Relaxed structures from a DFT study of a Si dangling bond (backed by three Si) near the interface of HfO2/SiO2 on Si(001)

They can include metastable forms and reference structures, such as a clean host or a free molecule. Learned potentials proposed many of the starting structures, and made any amorphous part.

A reaction's end (FH5Hf33O131Si122), relaxed in r2SCAN:
292
Lattice="10.8885 0 0 0 10.8885 0 1.0762 -0.3654 37.9438" pbc="T T T"
O 10.683 5.45 0.02
O 2.773 2.777 0.129
O 8.359 8.047 0.178
Si 4 3.849 0.282
Si 9.457 9.25 0.268
Si 1.542 1.739 0.391
Si 2.046 7.112 0.355
Si 7.191 6.953 0.475
Si 4.133 9.456 0.458
Si 7.415 1.729 0.634
Si 9.061 3.487 0.724
Si 0.257 8.157 1.541
Si 2.792 0.08 1.626
Si 5.593 2.747 1.678
Si 3.008 5.475 1.704
Si 5.634 8.189 1.74
Si 8.433 10.848 1.732
Si 8.248 5.37 1.82
Si 0.063 2.733 1.871
Si 4.212 1.377 3.017
Si 9.767 6.786 2.981
Si 1.507 9.544 3.007
Si 1.534 4.154 3.057
Si 4.327 6.799 3.122
Si 7.016 9.531 3.083
Si 9.739 1.258 3.199
Si 6.868 4.078 3.17
Si 5.598 0.01 4.392
Si 2.884 2.747 4.4
Si 8.313 2.688 4.441
Si 0.186 5.48 4.432
Si 8.396 8.137 4.389
Si 2.893 8.188 4.381
Si 5.61 5.457 4.547
Si 0.226 10.828 4.511
Si 6.951 1.348 5.79
Si 1.569 1.37 5.804
Si 4.218 4.079 5.82
Si 9.705 4.079 5.77
Si 1.544 6.837 5.776
Si 7.035 6.818 5.816
Si 4.258 9.53 5.775
Si 9.712 9.483 5.812
Si 8.335 -0.014 7.124
Si 5.61 2.721 7.146
Si 11.068 2.724 7.144
Si 2.879 5.471 7.146
Si 5.639 8.179 7.146
Si 2.924 0.011 7.166
Si 8.369 5.432 7.171
Si 11.075 8.146 7.171
Si 4.289 1.371 8.532
Si 9.688 1.352 8.487
Si 1.533 4.11 8.502
Si 6.975 4.07 8.508
Si 4.27 6.802 8.503
Si 9.722 6.795 8.544
Si 1.547 9.519 8.508
Si 7.003 9.536 8.515
Si 11.033 -0.029 9.838
Si 2.931 2.778 9.844
Si 5.67 0.017 9.879
Si 8.322 2.697 9.865
Si 5.626 5.437 9.87
Si 11.074 5.436 9.899
Si 2.93 8.175 9.869
Si 8.347 8.167 9.886
Si 1.541 1.372 11.082
Si 9.66 4.075 11.208
Si 1.564 6.815 11.23
Si 6.968 6.807 11.234
Si 4.332 9.53 11.211
Si 7.004 1.35 11.301
Si 4.295 4.097 11.283
Si 9.684 9.528 11.278
Si 2.946 0.08 12.415
Si 11.042 2.648 12.443
Si 2.946 5.509 12.616
Si 8.318 5.454 12.589
Si 5.662 8.177 12.643
Si 11.091 8.17 12.593
Si 8.31 -0.046 12.709
Si 5.656 2.723 12.671
Si 1.511 4.034 13.72
Si 1.65 9.603 13.764
Si 4.26 1.304 13.945
Si 9.769 1.317 13.94
Si 9.715 6.809 13.944
Si 6.994 4.113 14.045
Si 4.236 6.913 14.059
Si 6.984 9.476 14.17
Si 2.608 2.514 15.078
Si 10.923 5.177 15.084
Si 0.542 0.182 15.184
Si 8.714 2.962 15.199
Si 3.263 8.766 15.236
Si 5.833 5.762 15.324
Si 5.077 10.394 15.257
Si 8.225 7.841 15.473
O 1.55 1.391 15.63
O 9.829 4.079 15.691
O 7.044 6.759 15.782
H 0.829 5.806 16.162
O 3.048 3.337 16.41
O 8.168 2.181 16.528
O 11.185 10.246 16.585
H 5.349 -0.06 16.657
O 5.087 5.414 16.732
O 2.476 8.645 16.703
O 8.899 8.1 16.958
Si 1.273 9.358 17.553
O 6.468 3.563 17.889
Si 7.848 2.725 18.018
Si 2.583 3.384 17.959
O 10.018 5.913 17.987
O 1.058 3.976 18.079
Si 5.301 4.655 18.132
Si 9.775 7.504 18.199
O 11.214 8.242 18.24
O 9.216 3.474 18.512
O 2.679 1.895 18.559
O 3.817 4.21 18.648
Si 10.493 4.499 18.647
O 1.957 10.258 18.711
O 7.427 1.517 18.98
O 5.939 5.583 19.298
Si 2.07 0.767 19.527
O 8.993 7.742 19.63
O 0.573 1.298 19.893
O 6.671 10.079 19.985
O 10.725 4.76 20.216
Si 7.535 0.554 20.258
O 9.134 0.273 20.425
Si 6.391 5.2 20.808
O 2.939 0.595 20.874
Si 10.392 1.048 21.052
O 7.836 4.544 21.076
Si 9.201 8.003 21.222
Hf 6.004 8.811 21.317
O 5.292 4.164 21.439
O 6.39 6.674 21.509
O 10.375 8.964 21.573
O 7.09 1.216 21.654
O 3.261 5.769 21.661
Hf 9.723 4.478 21.826
O 10.034 2.432 21.897
O 4.151 8.244 21.878
O 9.329 6.594 22.078
O 1.553 7.705 22.149
O 7.865 8.585 22.056
O 2.857 3.154 22.168
Si 3.896 4.377 22.192
O 11.04 0.291 22.333
Si 3.018 7.196 22.367
O 5.392 10.294 22.576
Hf 3.159 1.045 22.786
O 11.3 4.826 23.14
Hf 0.696 9.245 23.118
Hf 7.59 6.651 23.331
O 2.587 9.967 23.285
Hf 6.585 0.861 23.538
O 4.913 1.975 23.582
O 1.597 1.822 23.729
O 3.846 4.613 23.849
O 6.477 5.022 23.811
O 8.868 4.879 23.948
Hf 10.441 1.551 23.955
O 8.416 1.996 24.005
O 3.353 7.22 24.043
O 5.886 7.631 24.033
Hf 4.442 9.207 24.122
Hf 1.852 3.838 24.168
Hf 10.441 6.046 24.726
O 11.472 7.841 24.656
O 10.642 10.613 24.729
O 8.743 7.47 24.779
O 6.228 10.158 24.889
O 3.725 0.349 25.048
Hf 7.512 3.621 25.005
Hf 5.047 5.937 24.977
O 11.009 3.086 25.253
O 6.59 1.683 25.545
O 1.389 5.492 25.461
Hf 4.551 2.214 25.716
O 2.725 3.023 25.895
O 5.598 4.025 25.922
Hf 2.164 7.329 26.006
O 3.723 8.784 26.025
O 6.714 6.282 26.309
O 3.77 6.036 26.504
O 8.612 9.787 26.517
O 9.801 6.01 26.601
Hf 6.827 -0.228 26.752
O 1.463 0.789 26.837
Hf 8.311 7.601 26.771
Hf 10.53 10.435 26.784
O 8.009 3.769 26.897
O 1.288 9.132 26.862
Hf 3.027 10.488 26.893
O 9.935 1.468 27.027
Hf 0.95 2.728 27.152
O 4.7 0.901 27.344
O 6.509 8.821 27.535
Hf 6.523 4.927 27.879
O 9.983 7.96 28.014
O 1.955 6.916 28.069
O 7.281 1.15 28.183
O 10.403 3.929 28.192
O 2.252 3.805 28.316
Hf 8.891 2.511 28.372
O 4.918 3.679 28.438
Hf 3.39 5.485 28.489
O 8.031 6.189 28.536
Hf 9.964 5.869 28.745
O 5.242 6.396 28.836
O 2.771 9.742 28.855
O 10.628 10.35 28.868
Hf 0.841 8.528 28.971
Hf 5.617 1.903 29.195
O 0.938 1.876 29.337
O 7.311 3.481 29.396
Hf 5.802 8.33 29.366
O 5.437 10.491 29.636
O 3.747 1.521 29.887
O 11.078 6.951 30.109
Hf 2.367 2.977 30.194
O 9.295 1.897 30.267
O 2.933 5.117 30.379
O 7.416 8.217 30.352
Hf 3.635 10.38 30.489
Hf 10.908 0.502 30.582
O 9.544 4.692 30.711
O 4.419 8.47 30.839
O 0.916 9.374 30.882
O 5.852 2.531 31.228
Hf 7.942 3.249 31.393
O 1.952 0.878 31.594
O 1.056 3.707 31.628
Si 10.577 4.521 31.933
Si 7.73 8.408 31.925
O 3.497 3.384 32.079
O 7.084 4.935 32.063
Hf 11.179 7.876 32.132
O 2.41 7.217 32.222
O 9.187 7.848 32.211
O 9.887 0.099 32.276
O 7.47 9.95 32.306
Hf 2.512 5.192 32.449
Si 4.838 2.611 32.507
O 7.797 1.695 32.597
O 11.244 5.822 32.614
O 3.238 9.844 32.632
O 6.507 7.593 32.724
Si 8.411 0.247 32.919
O 4.276 1.122 32.87
O 4.736 5.949 32.935
Hf 4.089 7.96 32.885
Si 2.767 0.471 32.967
O 9.74 3.609 33.019
Si 6.386 5.942 33.077
O 5.446 3.32 33.846
O 11.235 8.699 33.941
O 1.961 0.716 34.309
O 2.466 5.271 34.414
O 8.256 0.065 34.543
O 7.201 5.855 34.489
Si 9.982 3.427 34.691
O 3.437 7.724 34.757
O 11.537 2.865 34.906
O 8.733 2.527 35.139
O 9.664 4.92 35.233
O 3.475 2.537 35.303
O 9.293 7.455 35.25
Si 1.946 1.936 35.389
Si 5.105 2.787 35.367
Si 2.52 6.544 35.403
Si 10.78 8.144 35.375
Si 7.804 1.256 35.543
O 6.183 1.555 35.514
Si 8.503 6.053 35.45
O 11.88 7.007 35.784
O 5.424 3.781 36.623
O 10.797 9.225 36.616
O 3.055 5.995 36.836
O 1.822 1.29 36.874
O 8.173 0.841 37.05
O 7.88 5.97 36.952
F 10.383 3.152 37.067
H 5.877 9.687 37.212
H 11.399 5.649 37.26
H 1.628 4.686 37.516
O 4.133 7.966 37.902

A reaction's end (FH5Hf33O131Si122), relaxed in r2SCAN:
292
Lattice="10.8885 0 0 0 10.8885 0 1.0762 -0.3654 37.9438" pbc="T T T"
O 2.918 2.594 0.143
Si 4.041 3.773 0.235
O 8.344 8.061 0.21
Si 9.467 9.243 0.253
Si 1.612 1.63 0.358
Si 2.025 7.061 0.368
Si 4.121 9.4 0.441
Si 7.552 1.809 0.533
Si 7.196 6.952 0.509
Si 9.191 3.673 0.742
Si 0.254 8.139 1.544
Si 5.692 2.754 1.632
Si 2.827 0.026 1.653
Si 8.5 0.017 1.691
Si 3.047 5.425 1.662
Si 5.642 8.19 1.749
Si 0.158 2.741 1.813
Si 8.248 5.412 1.927
Si 4.29 1.36 2.979
Si 1.59 4.145 3.049
Si 9.801 6.807 3.028
Si 1.533 9.505 3.02
Si 7.052 9.572 3.041
Si 4.344 6.769 3.104
Si 9.798 1.298 3.168
Si 6.888 4.055 3.207
Si 5.642 0.011 4.388
Si 2.95 2.733 4.373
Si 0.234 5.467 4.434
Si 2.922 8.155 4.384
Si 8.418 8.179 4.384
Si 8.361 2.683 4.45
Si 0.263 10.839 4.49
Si 5.627 5.455 4.554
Si 6.991 1.343 5.793
Si 1.62 1.368 5.784
Si 4.245 4.071 5.824
Si 9.745 4.078 5.774
Si 1.577 6.824 5.788
Si 7.064 6.829 5.801
Si 4.294 9.52 5.759
Si 9.744 9.508 5.808
Si 8.368 -0.011 7.135
Si 0.225 2.717 7.135
Si 5.646 2.719 7.144
Si 5.669 8.178 7.143
Si 2.961 0.004 7.154
Si 8.402 5.441 7.16
Si 2.909 5.46 7.156
Si 0.215 8.152 7.162
Si 4.321 1.366 8.526
Si 9.727 1.355 8.487
Si 1.563 4.103 8.508
Si 7.008 4.075 8.501
Si 4.302 6.799 8.503
Si 9.751 6.801 8.538
Si 1.579 9.519 8.501
Si 7.032 9.533 8.516
Si 11.066 -0.031 9.837
Si 2.962 2.771 9.845
Si 5.699 0.015 9.877
Si 8.355 2.702 9.86
Si 5.658 5.436 9.87
Si 11.1 5.436 9.895
Si 2.958 8.174 9.865
Si 8.375 8.165 9.887
Si 1.57 1.37 11.085
Si 9.687 4.079 11.208
Si 1.59 6.814 11.226
Si 6.996 6.806 11.236
Si 4.359 9.53 11.209
Si 7.033 1.352 11.295
Si 4.325 4.095 11.281
Si 9.713 9.527 11.276
Si 2.974 0.079 12.418
Si 11.067 2.648 12.441
Si 2.971 5.507 12.613
Si 8.345 5.454 12.593
Si 5.686 8.176 12.641
Si 11.117 8.166 12.592
Si 8.336 -0.046 12.705
Si 5.685 2.721 12.671
Si 1.534 4.034 13.719
Si 1.674 9.601 13.762
Si 4.286 1.306 13.948
Si 9.791 1.318 13.938
Si 9.74 6.809 13.948
Si 7.017 4.113 14.046
Si 4.258 6.913 14.057
Si 7.007 9.476 14.167
Si 2.628 2.514 15.079
Si 10.947 5.176 15.087
Si 0.563 0.179 15.18
Si 8.735 2.96 15.202
Si 3.283 8.766 15.238
Si 5.852 5.762 15.324
Si 5.1 10.393 15.258
Si 8.246 7.842 15.473
O 1.573 1.387 15.623
O 9.854 4.075 15.69
O 7.065 6.759 15.777
H 0.854 5.801 16.166
O 3.054 3.341 16.411
O 8.185 2.181 16.529
O 11.202 10.242 16.578
H 5.378 -0.064 16.658
O 5.102 5.417 16.728
O 2.493 8.646 16.703
O 8.914 8.105 16.958
Si 1.288 9.358 17.553
O 6.477 3.563 17.879
Si 7.857 2.725 18.019
Si 2.589 3.388 17.963
O 10.027 5.917 17.985
O 1.066 3.983 18.084
Si 5.311 4.656 18.131
Si 9.787 7.507 18.202
O 11.228 8.242 18.238
O 9.222 3.478 18.512
O 2.681 1.899 18.561
O 3.826 4.213 18.645
Si 10.499 4.504 18.653
O 1.968 10.263 18.707
O 7.432 1.519 18.98
O 5.948 5.581 19.296
Si 2.071 0.771 19.529
O 9.003 7.749 19.63
O 0.57 1.296 19.887
O 6.665 10.084 19.989
O 10.725 4.767 20.22
Si 7.532 0.558 20.261
O 9.131 0.277 20.43
Si 6.389 5.206 20.812
O 2.937 0.601 20.876
Si 10.391 1.053 21.052
O 7.833 4.548 21.081
Si 9.2 8.011 21.224
Hf 5.995 8.821 21.327
O 5.286 4.174 21.441
O 6.386 6.682 21.507
O 10.373 8.973 21.577
O 7.084 1.223 21.654
O 3.254 5.777 21.665
Hf 9.719 4.485 21.832
O 10.033 2.438 21.894
O 4.141 8.251 21.867
O 9.326 6.601 22.08
O 7.862 8.592 22.055
O 2.852 3.161 22.168
Si 3.889 4.385 22.195
O 1.546 7.71 22.158
O 11.044 0.3 22.332
Si 3.013 7.205 22.37
O 5.38 10.305 22.581
Hf 3.154 1.052 22.789
O 11.295 4.834 23.144
Hf 0.693 9.254 23.124
Hf 7.586 6.663 23.333
O 2.584 9.974 23.29
Hf 6.58 0.87 23.54
O 4.905 1.982 23.584
O 1.594 1.829 23.733
O 6.472 5.036 23.816
O 3.84 4.622 23.851
O 8.862 4.888 23.947
Hf 10.437 1.559 23.955
O 8.411 2.005 24.003
O 3.35 7.233 24.046
O 5.879 7.645 24.027
Hf 4.436 9.222 24.137
Hf 1.846 3.846 24.173
Hf 10.433 6.058 24.729
O 11.465 7.854 24.666
O 10.635 10.619 24.726
O 8.732 7.478 24.785
O 6.231 10.166 24.889
Hf 7.504 3.63 25.007
Hf 5.04 5.948 24.98
O 3.727 0.35 25.059
O 11.001 3.09 25.253
O 6.584 1.694 25.544
O 1.381 5.502 25.464
Hf 4.543 2.221 25.717
O 2.718 3.03 25.898
O 5.59 4.034 25.921
Hf 2.162 7.334 26.013
O 3.723 8.791 26.04
O 6.694 6.306 26.319
O 3.762 6.036 26.507
O 8.609 9.785 26.521
O 9.787 6.018 26.599
Hf 6.831 -0.221 26.753
O 1.461 0.791 26.837
Hf 8.302 7.608 26.783
Hf 10.53 10.438 26.781
O 7.995 3.785 26.899
O 1.293 9.138 26.875
Hf 3.026 10.492 26.921
O 9.923 1.468 27.026
Hf 0.942 2.731 27.156
O 4.698 0.914 27.349
O 6.49 8.853 27.566
Hf 6.509 4.946 27.885
O 9.98 7.961 28.018
O 1.956 6.923 28.073
O 7.271 1.155 28.185
O 10.391 3.936 28.182
O 2.237 3.812 28.317
Hf 8.879 2.521 28.369
O 4.903 3.707 28.442
Hf 3.386 5.484 28.496
O 8.023 6.199 28.536
Hf 9.955 5.873 28.743
O 5.217 6.427 28.851
O 2.785 9.763 28.89
O 10.627 10.348 28.856
Hf 0.843 8.528 28.974
Hf 5.594 1.902 29.186
O 0.912 1.892 29.317
O 7.295 3.49 29.39
Hf 5.74 8.372 29.39
O 5.411 10.534 29.68
O 3.714 1.547 29.867
O 11.073 6.947 30.108
Hf 2.337 2.984 30.197
O 9.28 1.91 30.265
O 2.905 5.112 30.385
O 7.351 8.204 30.367
Hf 10.898 0.503 30.561
Hf 3.61 10.426 30.56
O 9.519 4.703 30.692
O 4.402 8.526 30.919
O 0.902 9.37 30.876
O 5.845 2.513 31.21
Hf 7.908 3.245 31.385
O 1.913 0.877 31.577
O 1.023 3.703 31.647
Si 10.549 4.538 31.915
Si 7.686 8.387 31.936
O 3.491 3.379 32.092
O 7.045 4.932 32.07
Hf 11.142 7.88 32.122
O 9.867 0.052 32.221
O 2.369 7.212 32.241
O 9.149 7.824 32.189
O 7.436 9.931 32.325
Si 4.821 2.564 32.486
Hf 2.501 5.183 32.46
O 7.805 1.676 32.59
O 11.205 5.825 32.62
O 4.235 1.056 32.734
O 3.109 9.842 32.73
O 6.481 7.578 32.763
Si 8.411 0.221 32.888
Si 2.682 0.505 33.006
O 9.662 3.636 32.989
O 4.684 5.949 32.952
Hf 4.005 7.983 32.95
Si 6.332 5.931 33.084
O 5.502 3.217 33.816
O 11.154 8.702 33.929
O 1.865 0.901 34.288
O 2.411 5.204 34.422
O 8.35 0.042 34.519
O 7.133 5.811 34.515
Si 9.887 3.375 34.624
O 3.356 7.647 34.809
O 11.321 2.753 35.001
O 3.617 2.265 35.225
O 8.624 2.563 35.176
O 9.211 7.438 35.24
Si 5.164 2.66 35.334
O 9.597 4.871 35.281
Si 2.408 6.47 35.426
Si 10.713 8.115 35.351
Si 7.831 1.19 35.523
O 6.218 1.418 35.508
Si 1.976 2.034 35.537
Si 8.426 6.044 35.462
O 11.761 6.934 35.717
F 2.08 3.435 36.549
O 5.468 3.688 36.58
H 10.358 4.662 36.637
O 10.77 9.188 36.599
O 1.929 1.018 36.863
O 2.858 5.952 36.896
O 8.262 0.791 37.021
H 11.834 3.953 36.962
O 7.887 5.936 36.995
H 5.853 9.628 37.189
O 10.92 4.258 37.366
O 4.127 7.896 37.896

A reaction's end (FH5Hf33O131Si122), relaxed in r2SCAN:
292
Lattice="10.8885 0 0 0 10.8885 0 1.0762 -0.3654 37.9438" pbc="T T T"
O 2.915 2.578 0.13
O 8.348 8.03 0.206
Si 1.602 1.622 0.343
Si 4.045 3.75 0.267
Si 9.452 9.226 0.262
Si 2.028 7.039 0.367
Si 4.127 9.373 0.443
Si 7.21 6.903 0.472
Si 7.469 1.712 0.602
Si 9.077 3.511 0.777
Si 0.242 8.108 1.536
Si 2.811 -0.001 1.635
Si 5.649 2.708 1.681
Si 3.022 5.39 1.674
Si 5.643 8.133 1.729
Si 8.462 10.833 1.729
Si 0.128 2.692 1.799
Si 8.257 5.364 1.892
Si 4.244 1.323 3.001
Si 1.551 4.103 3.046
Si 9.786 6.766 3.018
Si 1.522 9.476 3.011
Si 4.33 6.741 3.101
Si 7.022 9.505 3.062
Si 9.776 1.255 3.171
Si 6.883 4.036 3.203
Si 5.617 -0.029 4.391
Si 2.911 2.7 4.383
Si 8.344 2.652 4.449
Si 0.213 5.434 4.434
Si 2.908 8.128 4.381
Si 8.401 8.126 4.391
Si 0.242 10.798 4.491
Si 5.609 5.422 4.552
Si 1.591 1.331 5.792
Si 6.972 1.309 5.788
Si 4.225 4.037 5.821
Si 9.726 4.046 5.777
Si 1.562 6.792 5.783
Si 7.044 6.788 5.809
Si 4.273 9.488 5.767
Si 9.725 9.466 5.808
Si 8.352 -0.043 7.13
Si 0.203 2.687 7.141
Si 5.628 2.687 7.14
Si 5.653 8.146 7.146
Si 2.94 -0.027 7.159
Si 2.894 5.43 7.154
Si 8.383 5.405 7.166
Si 11.089 8.117 7.162
Si 4.304 1.337 8.526
Si 9.706 1.324 8.488
Si 6.989 4.041 8.503
Si 1.547 4.074 8.507
Si 4.285 6.769 8.504
Si 9.735 6.769 8.539
Si 1.561 9.488 8.503
Si 7.017 9.505 8.516
Si 11.05 -0.059 9.837
Si 2.948 2.745 9.845
Si 5.684 -0.011 9.877
Si 8.338 2.672 9.862
Si 5.643 5.407 9.87
Si 11.086 5.409 9.896
Si 2.944 8.146 9.865
Si 8.361 8.139 9.887
Si 1.555 1.343 11.084
Si 9.672 4.051 11.208
Si 1.577 6.789 11.227
Si 6.982 6.78 11.234
Si 4.344 9.504 11.209
Si 7.018 1.325 11.298
Si 4.311 4.069 11.282
Si 9.699 9.502 11.277
Si 2.961 0.055 12.418
Si 11.055 2.624 12.441
Si 8.332 5.429 12.592
Si 2.96 5.485 12.613
Si 11.106 8.144 12.592
Si 5.674 8.152 12.64
Si 8.325 -0.07 12.706
Si 5.672 2.698 12.672
Si 1.523 4.012 13.716
Si 1.661 9.58 13.765
Si 4.274 1.283 13.947
Si 9.78 1.296 13.94
Si 9.728 6.787 13.944
Si 7.005 4.092 14.048
Si 4.246 6.893 14.058
Si 6.996 9.453 14.165
Si 2.62 2.497 15.079
Si 10.937 5.157 15.083
Si 0.554 0.163 15.182
Si 8.726 2.942 15.202
Si 3.274 8.748 15.24
Si 5.843 5.745 15.324
Si 5.091 10.373 15.255
Si 8.239 7.823 15.472
O 1.563 1.371 15.624
O 9.844 4.058 15.687
O 7.06 6.738 15.777
H 0.846 5.784 16.16
O 3.051 3.327 16.407
O 8.182 2.167 16.533
O 11.197 10.23 16.584
H 5.371 -0.084 16.655
O 5.09 5.41 16.729
O 2.491 8.637 16.709
O 8.911 8.091 16.954
Si 1.285 9.349 17.559
O 6.484 3.569 17.874
Si 7.858 2.723 18.02
Si 2.59 3.377 17.96
O 10.024 5.908 17.983
O 1.068 3.975 18.083
Si 5.31 4.652 18.131
Si 9.784 7.498 18.2
O 11.226 8.23 18.239
O 9.226 3.469 18.512
O 2.681 1.887 18.556
O 3.828 4.2 18.644
Si 10.501 4.497 18.652
O 1.961 10.254 18.716
O 7.423 1.523 18.983
O 5.944 5.582 19.295
Si 2.071 0.766 19.531
O 9.002 7.747 19.628
O 0.573 1.299 19.89
O 6.668 10.089 19.991
O 10.729 4.767 20.218
Si 7.533 0.563 20.263
O 9.133 0.286 20.426
Si 6.393 5.213 20.811
O 2.938 0.604 20.879
Si 10.392 1.061 21.053
O 7.838 4.557 21.078
Si 9.207 8.017 21.22
Hf 6 8.828 21.331
O 5.292 4.182 21.444
O 6.392 6.691 21.503
O 10.381 8.98 21.568
O 7.09 1.23 21.656
O 3.261 5.787 21.666
Hf 9.724 4.493 21.831
O 10.036 2.447 21.894
O 4.144 8.262 21.863
O 9.334 6.609 22.078
O 7.871 8.6 22.053
O 2.859 3.171 22.169
Si 3.896 4.395 22.197
O 1.551 7.718 22.158
O 11.039 0.307 22.336
Si 3.019 7.216 22.369
O 5.384 10.317 22.582
Hf 3.16 1.062 22.791
O 11.3 4.844 23.142
Hf 0.696 9.264 23.121
Hf 7.594 6.675 23.331
O 2.586 9.984 23.29
Hf 6.585 0.882 23.542
O 4.912 1.996 23.583
O 1.597 1.84 23.73
O 6.478 5.048 23.813
O 3.846 4.633 23.853
O 8.869 4.901 23.947
Hf 10.442 1.57 23.959
O 8.416 2.018 24.004
O 3.357 7.246 24.045
O 5.886 7.659 24.02
Hf 4.44 9.234 24.136
Hf 1.85 3.857 24.172
Hf 10.441 6.07 24.728
O 11.471 7.867 24.664
O 10.641 10.632 24.73
O 8.741 7.494 24.779
O 6.233 10.181 24.891
Hf 7.511 3.644 25.006
Hf 5.048 5.963 24.978
O 3.729 0.368 25.053
O 11.009 3.106 25.253
O 6.591 1.709 25.544
O 1.389 5.516 25.462
Hf 4.55 2.239 25.716
O 2.725 3.045 25.898
O 5.597 4.05 25.921
Hf 2.166 7.352 26.012
O 3.727 8.808 26.038
O 6.705 6.32 26.312
O 3.77 6.057 26.505
O 8.613 9.808 26.519
O 9.797 6.038 26.598
Hf 6.833 -0.199 26.754
O 1.466 0.81 26.835
Hf 8.311 7.628 26.777
Hf 10.534 10.456 26.786
O 8.005 3.803 26.896
O 1.298 9.157 26.871
Hf 3.03 10.512 26.913
O 9.932 1.488 27.027
Hf 0.951 2.751 27.157
O 4.703 0.933 27.346
O 6.498 8.865 27.551
Hf 6.522 4.964 27.884
O 9.989 7.987 28.012
O 1.962 6.944 28.073
O 7.28 1.178 28.184
O 10.402 3.957 28.18
O 2.249 3.837 28.317
Hf 8.89 2.542 28.372
O 4.915 3.724 28.442
Hf 3.397 5.51 28.493
O 8.033 6.223 28.532
Hf 9.964 5.895 28.743
O 5.234 6.443 28.844
O 2.78 9.786 28.882
O 10.635 10.373 28.863
Hf 0.848 8.553 28.976
Hf 5.612 1.93 29.19
O 0.932 1.91 29.32
O 7.31 3.514 29.391
Hf 5.766 8.387 29.377
O 5.425 10.545 29.666
O 3.736 1.565 29.872
O 11.078 6.974 30.107
Hf 2.358 3.006 30.193
O 9.293 1.929 30.264
O 2.925 5.146 30.385
O 7.382 8.248 30.352
Hf 3.621 10.442 30.538
Hf 10.91 0.528 30.572
O 9.535 4.728 30.681
O 4.403 8.531 30.883
O 0.905 9.393 30.883
O 5.854 2.557 31.212
Hf 7.931 3.271 31.394
O 1.94 0.903 31.58
O 1.047 3.73 31.627
Si 10.562 4.545 31.906
Si 7.699 8.418 31.927
O 3.501 3.411 32.094
O 7.067 4.958 32.078
Hf 11.147 7.899 32.127
O 9.873 0.09 32.232
O 2.381 7.245 32.245
O 9.154 7.844 32.195
O 7.449 9.957 32.329
Hf 2.507 5.216 32.446
Si 4.839 2.614 32.493
O 7.792 1.699 32.59
O 11.222 5.838 32.606
O 6.473 7.61 32.724
O 3.165 9.876 32.696
O 4.268 1.109 32.778
Si 8.413 0.254 32.898
O 9.693 3.599 32.948
O 4.694 5.974 32.941
Hf 4.045 8.008 32.911
Si 2.725 0.531 32.997
Si 6.345 5.963 33.081
O 5.503 3.283 33.827
O 11.162 8.733 33.932
O 1.932 0.896 34.301
O 2.426 5.281 34.423
O 8.337 0.08 34.528
O 7.121 5.89 34.516
Si 9.917 3.434 34.621
O 3.406 7.729 34.796
O 11.384 2.795 34.917
O 9.61 4.953 35.093
O 8.677 2.584 35.187
O 3.581 2.431 35.257
Si 5.165 2.728 35.343
O 9.222 7.487 35.258
Si 8.466 6.06 35.427
Si 2.438 6.573 35.392
Si 10.713 8.166 35.363
Si 7.84 1.24 35.532
O 6.221 1.489 35.508
Si 1.962 2.069 35.508
O 11.815 7.035 35.754
O 5.457 3.726 36.617
H 2.576 4.329 36.571
O 10.749 9.231 36.621
O 1.975 3.559 36.7
O 1.919 1.067 36.838
H 1.077 3.924 36.789
O 2.912 5.953 36.844
O 8.227 0.808 37.034
O 7.914 5.909 36.956
F 10.407 3.717 37.202
H 5.853 9.601 37.188
O 4.121 7.876 37.896
